Relaxed surfaces of KZr2As3Pt3 (P3m1)

Miller indices refer to the conventional cell with roughly a = 4.2 Å, c = 11.6 Å. A slab's termination, or an adsorbate's site, needn't be the most stable one. Unless it was free, the lattice is the bulk crystal's, which may come from another functional.

A (0001) slab (6 As, 2 K, 6 Pt and 4 Zr atoms), relaxed in r2SCAN with the first 8 atoms held:
18
Lattice="4.1751 0 0 0 7.2314 0 0 0 28.1228" pbc="T T F"
Zr 0 0 12.036
Zr 2.088 3.616 12.036
As 2.088 1.205 13.819
As 0 4.821 13.819
Pt 0 2.41 14.199
Pt 2.088 6.026 14.199
Zr 0 0 15.991
Zr 2.088 3.616 15.991
K 0 7.23 8.113
As 0 2.44 10.108
As 2.088 5.997 10.113
Pt 2.088 1.202 10.724
Pt 0 4.828 10.735
Pt 2.088 1.205 17.43
Pt 0 4.816 17.438
As 0 2.382 17.938
As 2.088 6.045 17.916
K 2.088 3.615 19.993

A (0001) slab (3 As, 1 K, 3 Pt and 2 Zr atoms), relaxed in r2SCAN with the first 4 atoms held:
9
Lattice="4.1751 0 0 -2.0875 3.6157 0 0 0 25.69" pbc="T T F"
Pt 2.088 1.205 10.723
Zr 0 0 12.036
As 2.088 1.205 13.819
Pt 0 2.41 14.199
K 0 0 8.005
As 0 2.41 10.133
Zr 0 0 15.867
As 0 2.41 17.401
Pt 2.088 1.205 17.491
